Relaxed surfaces of WB2 (R-3m)

Miller indices refer to the conventional cell with roughly a = 3.0 Å, c = 20.9 Å. A slab's termination, or an adsorbate's site, needn't be the most stable one. Unless it was free, the lattice is the bulk crystal's, which may come from another functional.

A (10-14) slab (20 B and 10 W atoms), relaxed in r2SCAN:
30
Lattice="3.0089 0 0 0 7.8002 0 0 0 25.1328" pbc="T T F"
B 0 6.974 7.446
B 0 3.522 7.553
W 1.504 5.245 7.6
B 1.504 7.563 7.838
B 1.504 3.141 8.3
W 0 1.378 8.433
B 1.504 4.579 9.712
B 1.504 0.344 9.805
W 0 6.38 9.801
B 0 0.751 10.597
W 1.504 2.575 10.717
B 0 4.38 10.769
B 0 5.729 12.029
W 1.504 7.528 12.111
B 0 1.547 12.174
B 1.504 1.935 12.958
W 0 3.754 13.022
B 1.504 5.554 13.104
W 0 0.907 14.416
B 1.504 6.902 14.364
B 1.504 2.731 14.535
B 0 3.138 15.328
W 1.504 4.902 15.332
B 0 6.703 15.421
W 1.504 2.104 16.699
B 0 0.341 16.833
B 0 3.719 17.295
W 0 6.037 17.533
B 1.504 7.76 17.58
B 1.504 4.309 17.687

A (01-12) slab (20 B and 10 W atoms), relaxed in r2SCAN:
30
Lattice="3.0089 0 0 0 7.1965 0 0 0 26.6136" pbc="T T F"
W 0 1.463 7.615
B 1.504 6.98 7.736
B 0 3.626 8.164
B 0 6.562 8.353
B 1.504 2.895 8.453
W 1.504 5.034 9.152
W 1.504 0.892 9.92
B 0 6.397 10.318
B 1.504 3.051 10.475
B 0 2.233 11.121
B 1.504 6.146 11.172
W 0 4.39 11.636
W 0 0.281 12.45
B 1.504 5.755 12.89
B 0 2.433 12.962
B 1.504 1.619 13.652
B 0 5.493 13.724
W 1.504 3.77 14.164
W 1.504 6.858 14.977
B 0 5.102 15.442
B 1.504 1.819 15.493
B 0 1 16.139
B 1.504 4.851 16.295
W 0 3.159 16.694
W 0 6.214 17.462
B 0 1.157 18.161
B 1.504 4.686 18.261
B 1.504 0.425 18.45
B 0 4.268 18.877
W 1.504 2.589 18.999
